Relaxed crystal structures

HoScO3 (Pnma), relaxed in PBE:
{"group": "Pnma", "cell": {"a": 5.719, "b": 7.976, "c": 5.426}, "sites": [["Ho", "4c", 0.0622, 0.25, 0.4786], ["Sc", "4a", 0, 0, 0], ["O", "4c", 0.4409, 0.25, 0.633], ["O", "8d", 0.1941, 0.57, 0.6916]]}

Ho2O3 (C2/m), relaxed in PBE:
{"group": "C2/m", "cell": {"a": 14, "b": 3.48, "c": 8.606, "beta": 100.38}, "sites": [["Ho", "4i", 0.6351, 0, 0.4878], ["Ho", "4i", 0.6914, 0, 0.1372], ["Ho", "4i", 0.9679, 0, 0.1862], ["O", "4i", 0.1277, 0, 0.2816], ["O", "4i", 0.8253, 0, 0.0307], ["O", "4i", 0.7933, 0, 0.3773], ["O", "4i", 0.4706, 0, 0.3431], ["O", "2b", 0, 0.5, 0]]}

Tm3ScO6 (R-3), relaxed in PBE:
{"group": "R-3", "cell": {"a": 9.353, "c": 10.887}, "sites": [["Tm", "18f", 0.0412, 0.2667, 0.2062], ["Sc", "3a", 0, 0, 0], ["Sc", "3b", 0, 0, 0.5], ["O", "18f", 0.0269, 0.2115, 0.4028], ["O", "18f", 0.1864, 0.1585, 0.1225]]}

HoTm3O6 (R-3), relaxed in PBE:
{"group": "R-3", "cell": {"a": 9.492, "c": 11.187}, "sites": [["Tm", "18f", 0.0388, 0.2653, 0.2096], ["Ho", "3a", 0, 0, 0], ["Ho", "3b", 0, 0, 0.5], ["O", "18f", 0.0252, 0.2197, 0.4021], ["O", "18f", 0.1884, 0.1603, 0.1314]]}

Ho4GeO4 (Cmmm), relaxed in PBE:
{"group": "Cmmm", "cell": {"a": 12.308, "b": 5.44, "c": 5.444}, "sites": [["Ge", "2a", 0, 0, 0], ["Ho", "4g", 0.3357, 0, 0], ["Ho", "4h", 0.158, 0, 0.5], ["O", "8m", 0.25, 0.25, 0.2568]]}

HoTaO4 (P2/c), relaxed in PBE:
{"group": "P2/c", "cell": {"a": 5.13, "b": 5.504, "c": 5.319, "beta": 96.46}, "sites": [["Ho", "2e", 0, 0.7676, 0.25], ["Ta", "2f", 0.5, 0.3061, 0.25], ["O", "4g", 0.2682, 0.4343, 0.4962], ["O", "4g", 0.249, 0.0858, 0.0993]]}

HoTm3O6 (R3), relaxed in PBE:
{"group": "R3", "cell": {"a": 5.715, "c": 15.007}, "sites": [["Ho", "3a", 0, 0, 0.357], ["Tm", "3a", 0, 0, 0.1414], ["Tm", "3a", 0, 0, 0.6406], ["Tm", "3a", 0, 0, 0.8554], ["O", "9b", 0.2944, -0.0014, 0.2475], ["O", "9b", 0.7055, -0.005, 0.7481]]}
